Relaxed structures: amorphous Hf68Ba32 oxynitride with 50% N

A learned potential made each cell by melting and quenching, and DFT then relaxed it at 0 K.

A cell of the glass, with its volume free (Ba14Hf28N28O28), relaxed in r2SCAN+rVV10:
98
Lattice="11.9039 0 0 0 11.9039 0 0 0 11.9039" pbc="T T T"
N 1.531 1.867 0.065
Ba 6.353 1.41 0.336
N 6.353 4.736 0.313
O 5.738 7.792 0.395
N 8.825 8.628 0.514
Ba 0.046 4.259 1.026
N 7.1 10.972 1.006
O 9.386 3.438 1.119
O 3.02 8.83 1.172
N 10.329 11.589 1.524
Hf 6.218 6.289 1.643
Hf 9.618 7.149 1.626
N 0.604 6.9 1.79
Ba 0.592 9.932 1.769
Hf 8.794 10.304 1.807
O 4.28 1.165 1.885
Hf 2.281 1.408 1.923
Hf 2.693 6.976 1.891
N 8.007 6.322 2.539
Ba 4.595 10.549 2.557
O 2.496 3.246 2.677
N 4.498 6.039 2.721
O 0.158 2.205 2.841
Hf 10.482 0.969 3.066
N 10.393 8.206 3.223
N 1.941 11.643 3.185
Ba 4.962 3.174 3.297
O 8.751 1.716 3.682
Ba 8.901 4.201 3.842
Hf 0.193 7.037 3.813
O 8.427 10.203 3.774
N 11.703 4.915 4.065
N 2.335 7.233 4.063
Hf 1.121 3.396 4.219
Hf 10.334 9.785 4.627
N 11.068 11.7 4.558
Hf 3.846 5.971 4.699
O 5.939 5.139 4.933
Ba 7.812 7.74 4.892
O 5.492 10.85 4.947
N 0.416 9.092 5.014
Hf 1.116 11.213 5.115
N 2.954 4.163 5.155
Ba 7.7 0.224 5.391
O 4.963 1.718 5.972
Hf 2.07 8.216 5.974
O 2.807 10.129 5.984
O 2.363 1.007 6.068
O 0.391 2.929 6.08
N 9.901 6.307 6.124
Hf 11.459 4.96 6.232
Hf 4.2 11.634 6.164
N 0.78 6.473 6.41
O 3.883 7.097 6.419
N 9.581 9.248 6.392
Hf 3.373 2.825 6.575
Hf 6.257 4.95 6.84
Hf 11.033 7.904 7.029
O 7.156 6.653 7.243
N 0.285 11.344 7.204
N 7.895 3.919 7.295
O 4.659 4.047 7.629
Hf 0.786 1.321 7.676
O 8.396 1.038 7.838
Hf 8.962 5.769 7.903
O 1.073 8.52 7.876
O 10.499 4.361 8.02
N 4.925 11.33 7.98
Ba 5.765 8.679 8.129
O 2.209 2.871 8.268
Ba 2.604 5.667 8.341
Hf 9.304 2.689 8.434
Ba 6.074 1.882 8.545
Ba 9.445 10.687 8.55
O 11.06 1.738 8.773
Hf 1.042 10.367 8.822
N 10.222 7.375 8.851
N 1.946 0.33 9.268
Hf 3.899 11.282 9.714
O 8.033 5.783 9.838
O 4.618 6.945 9.757
N 7.737 9.033 9.822
O 2.541 9.386 10.013
O 11.551 10.176 10.184
Hf 2.7 2.112 10.295
O 8.549 2.919 10.258
O 3.61 3.97 10.298
Hf 8.922 7.475 10.43
N 4.439 1.148 10.477
Ba 0.336 7.575 10.787
N 5.016 9.984 10.837
Hf 4.624 5.401 11.053
Ba 11.174 0.796 11.198
Hf 3.837 8.378 11.2
Hf 8.465 4.487 11.636
Hf 6.817 9.429 11.572
N 9.934 6.007 11.796
N 3.049 6.367 11.843

A cell of the glass, with its volume free (Ba13Hf29N28O29), relaxed in r2SCAN+rVV10:
99
Lattice="11.7487 0 0 0 11.7487 0 0 0 11.7487" pbc="T T T"
N 1.496 3.584 0.033
Hf 6.49 4.434 0.295
Hf 2.149 8.266 0.302
O 6.21 2.527 0.826
Hf 5.736 7.759 0.836
N 11.201 5.572 0.956
Ba 8.365 1.088 1.057
O 6.37 9.823 1.101
O 9.124 10.291 1.235
O 0.899 1.098 1.396
O 10.541 2.477 1.394
N 8.268 4.686 1.353
N 5.702 5.804 1.528
Ba 3.311 2.166 1.641
Ba 11.615 10.487 1.619
Hf 1.458 5.334 1.721
O 7.668 7.722 1.788
O 2.293 9.675 1.885
Hf 10.097 4.39 2.199
O 4.352 7.761 2.395
O 1.641 7.176 2.527
Hf 8 9.648 2.658
N 3.018 4.549 2.982
Hf 7.508 5.991 2.97
Hf 11.713 1.97 3.09
Hf 4.494 5.878 3.31
N 0.278 4.229 3.416
N 7.378 11.485 3.388
Hf 2.934 8.676 3.501
N 9.301 5.473 3.789
O 11.557 0.192 3.904
O 1.862 2.068 3.912
Ba 7.146 2.556 3.953
N 6.085 4.821 4.012
Ba 11.241 7.36 4.034
O 9.905 2.582 4.067
O 9.381 9.272 4.055
Hf 1.9 3.958 4.532
N 4.317 9.862 4.499
O 6.825 7.269 4.705
Hf 5.85 11.168 4.704
O 1.423 9.09 4.884
N 3.857 6.959 5.123
Ba 2.211 0.035 5.183
Ba 9.568 11.656 5.257
Hf 9.809 4.372 5.478
N 5.327 1.168 5.558
Hf 5.254 8.36 5.903
Hf 6.412 5.335 5.983
O 6.711 9.966 6.054
N 7.997 4.067 6.326
O 1.722 5.052 6.271
N 10.455 6.135 6.316
Ba 8.67 8.025 6.487
N 4.707 4.499 6.821
Hf 1.893 9.022 6.851
N 2.505 2 6.986
Hf 4.505 2.445 6.962
O 11.155 3.499 7.048
Hf 3.365 6.072 7.024
N 6.272 6.953 7.402
N 3.88 8.869 7.433
Hf 0.163 5.726 7.604
N 1.298 7.376 7.701
O 9.504 0.376 7.996
N 0.704 10.301 7.956
Hf 1.008 2.787 8.051
Ba 6.775 11.523 8.087
N 5.278 1.656 8.635
Ba 8.81 3.053 8.682
N 1.479 4.487 9.029
Ba 2.915 11.627 9.017
N 3.918 6.304 9.086
Hf 10.983 11.418 9.053
Hf 5.981 5.894 9.234
O 0.637 1.323 9.416
O 10.311 9.515 9.426
O 11.189 6.458 9.495
Hf 0.37 8.449 9.463
Hf 4.166 8.362 9.462
O 5.3 10.129 9.651
N 2.284 8.945 10.029
O 7.521 4.799 10.163
Hf 3.077 4.882 10.372
O 10.705 3.439 10.469
Hf 5.365 1.918 10.641
N 4.903 4.023 10.627
N 6.251 7.39 10.575
Hf 0.179 4.959 10.832
Ba 8.217 9.827 10.755
O 6.738 0.294 10.896
O 10.597 0.28 11.001
N 3.986 0.639 11.342
Ba 9.096 6.591 11.355
Hf 0.061 1.979 11.506
Hf 5.118 10.736 11.527
O 0.201 8.503 11.556
N 2.208 6.216 11.679
O 4.18 8.847 11.69

A cell of the glass, with its volume free (Ba14Hf30N30O29), relaxed in r2SCAN+rVV10:
103
Lattice="11.9088 0 0 0 11.9088 0 0 0 11.9088" pbc="T T T"
O 11.792 10.2 0.307
N 5.858 1.567 0.414
O 3.108 8.048 0.356
O 6.028 8.003 0.408
Hf 7.34 3.078 0.451
Hf 0.74 11.884 0.647
O 10.411 4.334 0.875
Hf 4.082 0.354 1.133
N 8.753 1.696 1.11
Hf 6.574 6.156 1.209
O 10.727 6.89 1.245
Hf 10.748 2.422 1.648
N 4.413 5.653 1.775
Hf 3.068 3.686 1.911
N 1.136 3.088 1.973
N 7.584 4.474 2.074
N 2.316 11.545 2.143
Ba 4.489 9.032 2.23
Hf 7.328 0.472 2.31
N 8.154 7.184 2.298
Ba 10.308 9.312 2.32
Hf 9.498 5.557 2.44
O 5.518 11.349 2.351
O 11.677 0.736 2.524
N 3.751 1.937 2.575
Ba 1.145 6.513 2.788
Hf 1.675 1.371 3.099
O 9.807 3.191 3.423
N 8.464 11.216 3.53
N 6.604 1.793 3.64
O 11.11 5.527 3.74
Hf 4.638 5.663 3.826
O 5.749 7.397 3.826
Hf 7.785 3.458 3.879
O 3.266 4.15 3.98
O 0.284 8.331 4.148
Hf 4.837 2.634 4.337
Hf 7.745 7.415 4.36
N 8.527 5.524 4.634
O 9.507 8.408 4.641
O 3.362 6.887 4.748
Ba 1.592 10.373 4.652
N 5.92 4.342 4.808
O 1.293 1.073 4.99
Ba 10.433 1.214 5.039
Ba 5.655 11.416 5.17
Hf 8.809 10.292 5.308
Hf 10.349 4.92 5.485
N 7.035 9.252 5.689
O 10.945 10.454 5.688
Hf 4.867 8.009 5.778
N 3.858 9.749 5.85
O 8.241 3.047 5.854
Hf 11.191 8.317 5.938
O 4.551 1.745 6.021
O 11.265 3.301 6.26
Hf 7.263 4.902 6.468
N 6.605 6.856 6.535
N 11.253 6.355 6.671
O 8.662 11.712 6.712
Ba 1.941 5.866 6.885
Ba 2.242 1.846 7.062
O 1.017 8.792 7.119
O 9.223 4.794 7.448
N 3.927 7.442 7.509
N 9.633 8.622 7.522
Hf 7.569 8.434 7.617
Hf 2.868 9.359 7.634
Ba 7.289 1.6 7.705
O 2.488 11.474 8.065
Hf 10.894 3.551 8.263
N 6.343 4.547 8.309
Ba 10.626 10.975 8.284
O 0.956 3.734 8.467
Hf 9.991 6.7 8.458
Hf 5.562 6.612 8.607
O 10.352 1.746 8.922
N 8.029 6.748 8.967
N 6.162 8.647 9.189
O 5.159 0.741 9.309
Hf 8.001 4.707 9.696
N 3.171 9.485 9.687
N 10.253 4.812 9.831
Hf 3.481 11.492 9.887
Ba 4.829 3.317 10.026
N 7.839 2.593 10.34
N 4.394 6.452 10.279
O 10.709 7.448 10.257
N 8.377 11.477 10.545
Hf 4.783 8.72 10.735
Hf 6.402 0.218 10.821
Ba 1.059 8.597 10.789
Hf 9.408 1.287 10.854
Ba 1.137 3.002 10.895
Ba 8.304 8.628 11.085
N 2.448 0.529 11.362
N 7.057 5.103 11.432
Hf 11.09 5.823 11.473
O 1.181 5.907 11.527
N 4.966 10.799 11.451
N 11.296 1.395 11.808
O 3.254 3.994 11.833
Hf 3.296 6.094 11.845

A cell of the glass, with its volume free (Ba14Hf28N28O28), relaxed in r2SCAN+rVV10:
98
Lattice="11.7522 0 0 0 11.7522 0 0 0 11.7522" pbc="T T T"
Hf 7.367 7.999 0.301
N 8.83 6.123 0.44
O 9.26 0.001 0.521
Hf 3.385 4.569 0.524
N 3.686 9.346 0.522
N 8.143 3.393 0.63
Hf 10.534 7.473 0.618
N 6.521 9.907 0.746
N 2.894 6.626 0.835
Hf 6.84 4.929 1.036
N 11.615 5.589 1.203
N 0.689 8.292 1.359
N 9.042 8.741 1.364
Ba 11.516 0.413 1.637
Hf 9.863 4.65 1.559
Ba 4.268 11.721 1.798
N 6.398 7.094 1.852
Hf 8.181 10.681 1.863
Hf 4.445 8.063 2.014
O 10.125 2.658 2.181
O 7.008 0.614 2.323
Hf 1.368 6.577 2.297
Hf 7.974 2.362 2.466
O 3.446 4.352 2.521
N 6.564 3.957 2.858
O 1.694 0.537 3.341
N 9.271 5.585 3.312
Hf 8.238 7.573 3.26
O 4.57 9.555 3.27
O 9.831 11.391 3.301
O 3.071 7.347 3.379
O 7.887 9.611 3.71
O 4.555 1.523 3.797
Hf 4.611 3.505 3.941
O 0.576 6.635 4.234
Ba 1.822 9.523 4.298
O 8.33 2.697 4.447
Ba 10.931 2.222 4.508
Hf 7.531 4.704 4.616
Ba 6.007 11.088 4.766
Hf 2.754 1.145 4.899
N 7.234 6.83 4.866
N 9.761 8.044 4.854
Hf 9.73 10.099 4.899
Hf 10.453 6.042 4.977
N 3.2 3.216 5.44
Ba 4.772 7.189 5.37
O 3.477 11.146 5.429
N 5.784 4.246 5.589
N 0.173 4.34 5.86
O 11.386 10.684 5.935
O 9.129 4.86 6.082
Hf 1.354 6.278 6.139
Hf 8.022 8.056 6.356
N 1.334 1.234 6.458
N 8.645 10.174 6.606
Hf 1.668 3.264 6.932
O 11.317 6.627 6.941
N 2.315 7.979 6.881
Ba 7.444 2.223 6.983
N 6.236 8.876 6.967
N 10.083 2.041 7.147
Hf 4.445 4.14 7.197
O 5.857 0.099 7.283
Hf 11.411 0.501 7.273
N 2.563 5.218 7.4
Hf 10.489 4.01 7.451
Ba 3.598 10.631 7.769
Hf 7.232 10.699 8.028
O 3.368 2.679 8.138
N 5.063 6.154 8.052
Ba 11.652 8.73 8.132
O 8.22 7.203 8.156
Hf 3.155 6.92 8.532
O 0.437 3.221 8.615
O 5.896 3.544 8.708
Hf 6.21 7.823 8.758
O 8.123 0.476 9.093
O 11.672 11.65 9.15
N 9.735 4.536 9.314
O 4.339 8.565 9.465
O 1.652 7.676 9.775
N 6.937 9.528 9.758
Ba 2.258 1.536 9.921
Hf 5.413 5.083 9.898
Hf 8.908 6.234 9.932
O 3.449 5.465 10.196
Ba 9.915 2.128 10.259
Ba 0.665 5.174 10.259
Ba 9.513 10.296 10.344
N 10.371 7.632 10.377
N 6.769 6.527 10.505
O 4.499 0.012 10.631
Ba 6.424 1.752 10.731
Hf 5.172 9.941 10.909
Hf 2.15 8.217 11.648
O 2.056 3.258 11.661
N 5.293 4.074 11.738

A cell of the glass, with its volume free (Ba13Hf29N28O29), relaxed in r2SCAN+rVV10:
99
Lattice="11.5862 0 0 0 11.5862 0 0 0 11.5862" pbc="T T T"
Hf 4.513 2.435 0.032
Hf 8.198 0.793 0.066
O 0.73 5.952 0.145
O 6.827 10.807 0.228
N 6.576 2.331 0.255
Hf 1.032 8.053 0.48
Ba 5.21 7.272 0.599
Ba 3.821 10.575 1.16
Hf 6.867 4.162 1.349
Ba 9.519 6.57 1.341
O 2.746 7.75 1.365
O 8.086 8.817 1.514
O 3.543 1.819 1.714
O 0.214 3.344 1.66
Ba 2.7 4.782 1.695
O 11.409 8.133 1.994
Hf 9.911 2.313 2.093
N 8.564 0.708 2.169
O 6.873 6.014 2.394
Hf 7.23 10.684 2.382
N 8.609 3.852 2.578
O 5.528 8.937 2.605
O 5.328 3.776 2.797
N 5.61 0.152 3.156
Hf 4.676 1.93 3.384
Ba 1.343 0.802 3.63
O 10.717 1.946 3.863
Ba 11.527 4.8 3.938
Ba 3.132 8.22 3.857
Hf 6.822 8.102 3.984
Ba 10.321 9.335 3.955
Hf 8.008 5.285 4.105
O 3.203 5.729 4.208
N 8.792 7.104 4.269
N 7.581 10.017 4.324
N 2.955 2.705 4.38
O 3.375 10.665 4.689
Hf 4.701 4.563 4.812
Hf 5.465 10.56 4.934
Ba 8.394 1.864 5.04
O 5.673 2.57 5.115
O 11.569 7.056 5.117
N 6.411 5.515 5.348
N 5.431 8.531 5.363
N 9.167 4.627 5.876
O 1.039 11.316 6.063
Hf 2.336 3.193 6.211
Hf 9.843 6.992 6.21
O 0.643 4.259 6.304
N 5.158 0.023 6.727
Ba 1.924 6.782 6.731
Hf 2.994 11.025 6.747
N 4.036 4.144 6.752
N 9.963 8.83 6.897
Hf 5.032 2.144 7.048
Hf 7.272 4.807 7.09
N 2.834 1.629 7.328
Ba 8.557 10.862 7.343
Hf 10.561 4.237 7.429
N 10.468 1.94 7.475
O 6.889 2.812 7.479
O 3.05 9.071 7.513
O 8.097 6.621 7.678
Hf 0.289 0.398 7.842
N 10.971 6.261 7.96
Ba 5.662 7.991 7.958
N 2.214 11.221 8.709
O 8.731 4.093 8.77
Hf 10.689 8.428 8.811
N 6.158 5.194 8.878
N 10.937 10.559 8.948
O 2.489 5.478 9.012
O 7.556 9.703 9.166
N 4.822 2.563 9.318
Hf 2.647 1.48 9.439
Hf 9.89 2.283 9.421
Hf 4.292 4.593 9.418
Hf 2.39 9.415 9.543
Ba 5.64 11.243 9.473
N 8.035 1.437 9.65
N 11.18 4.026 9.716
Hf 0.656 5.843 9.71
Hf 8.182 6.179 9.687
N 0.964 7.92 9.686
N 0.51 1.404 9.786
Hf 6.944 3.192 9.766
O 4.16 9.137 10.345
N 9.561 7.644 10.379
O 6.931 7.493 10.481
Hf 11.32 11.258 10.836
O 3.786 0.643 10.874
O 2.439 3.063 10.898
Hf 8.139 9.126 11.027
Hf 0.435 2.984 11.243
O 7.83 4.777 11.208
O 9.464 10.669 11.342
N 4.757 4.536 11.47
N 1.281 10.085 11.489
N 10.218 1.748 11.574

A cell of the glass, with its volume free (Ba14Hf30N30O29), relaxed in r2SCAN+rVV10:
103
Lattice="11.862 0 0 0 11.862 0 0 0 11.862" pbc="T T T"
O 10.818 2.85 0.023
O 7.664 6.091 0.008
O 1.539 7.678 0.024
Ba 5.965 9.598 0.11
N 1.58 0.115 0.332
Hf 3.066 6.372 0.302
Hf 9.108 7.449 0.415
N 8.38 0.547 0.483
Hf 6.431 4.472 0.457
N 4.768 0.114 0.658
O 4.517 7.653 1.177
Hf 9.393 2.229 1.278
Ba 3.156 2.994 1.259
N 5.838 2.519 1.361
Ba 2.765 9.726 1.405
Ba 11.629 5.267 1.568
N 10.535 10.795 1.816
Hf 0.406 0.277 1.995
O 8.457 3.648 2.297
O 2.907 5.817 2.316
O 9.801 7.161 2.262
N 6.636 10.516 2.447
N 6.177 5.075 2.526
Hf 5.335 0.276 2.559
Hf 8.478 11.321 2.749
N 1.523 1.85 2.851
Hf 4.914 6.533 2.88
N 10.468 1.636 2.961
Hf 6.458 3.167 3.144
N 7.461 1.136 3.513
O 1.237 11.007 3.49
N 3.864 11.073 3.493
O 2.02 8.168 3.708
Ba 11.046 9.059 3.658
O 6.22 7.719 3.86
O 0.859 4.722 3.957
Ba 8.507 5.785 3.96
N 4.628 1.893 4.055
Hf 0.232 2.82 4.07
Hf 2.761 0.888 4.238
Hf 2.191 6.253 4.309
Hf 6.344 9.735 4.35
N 8.569 10.105 4.365
Hf 9.063 2.044 4.66
N 4.126 6.081 4.836
Hf 2.606 9.855 4.815
O 10.337 3.507 5.024
N 7.298 3.213 5.157
O 4.44 9.156 5.326
Hf 6.108 1.334 5.407
O 1.211 2.007 5.56
N 6.389 11.28 5.823
Hf 5.281 7.378 5.974
O 0.88 9.441 5.988
O 2.718 11.593 5.958
O 1.329 6.683 6.132
O 9.241 0.71 6.187
O 10.239 6.63 6.25
O 7.037 8.735 6.253
O 6.989 6.08 6.379
Hf 8.35 10.703 6.355
Hf 6.503 4.175 6.811
Hf 11.67 8.007 6.902
Hf 8.528 7.523 6.963
O 5.634 2.198 7.138
Ba 11.727 4.351 7.117
N 9.866 9.234 7.161
Ba 0.292 11.809 7.208
Ba 2.967 2.075 7.644
N 4.322 7.623 7.675
Hf 2.528 6.661 7.931
Ba 4.741 10.493 7.921
O 7.869 3.511 8.027
N 2.29 4.675 8.201
O 7.838 10.733 8.435
N 5.191 4.375 8.682
N 0.699 7.575 8.652
N 11.736 2.099 8.783
N 8.336 7.454 8.89
O 2.504 11.776 8.964
Ba 9.356 1.29 9.072
Hf 6.227 2.748 9.208
Hf 9.107 9.436 9.23
O 11.528 4.716 9.655
Ba 5.79 6.863 9.687
Hf 3.366 4.419 9.91
Ba 9.082 5.014 9.869
N 10.489 10.824 9.943
N 5.24 1.155 9.989
O 3.079 6.559 9.988
Ba 1.122 9.851 10.183
O 2.596 2.512 10.375
Hf 0.493 3.008 10.408
Hf 0.561 6.382 10.415
O 3.768 10.17 10.688
Hf 3.367 0.288 10.801
N 7.324 3.075 10.942
N 10.665 6.727 11.35
N 8.567 9.258 11.415
N 1.659 4.84 11.52
N 4.656 5.008 11.6
Hf 6.41 1.267 11.745
Hf 9.709 10.872 11.813
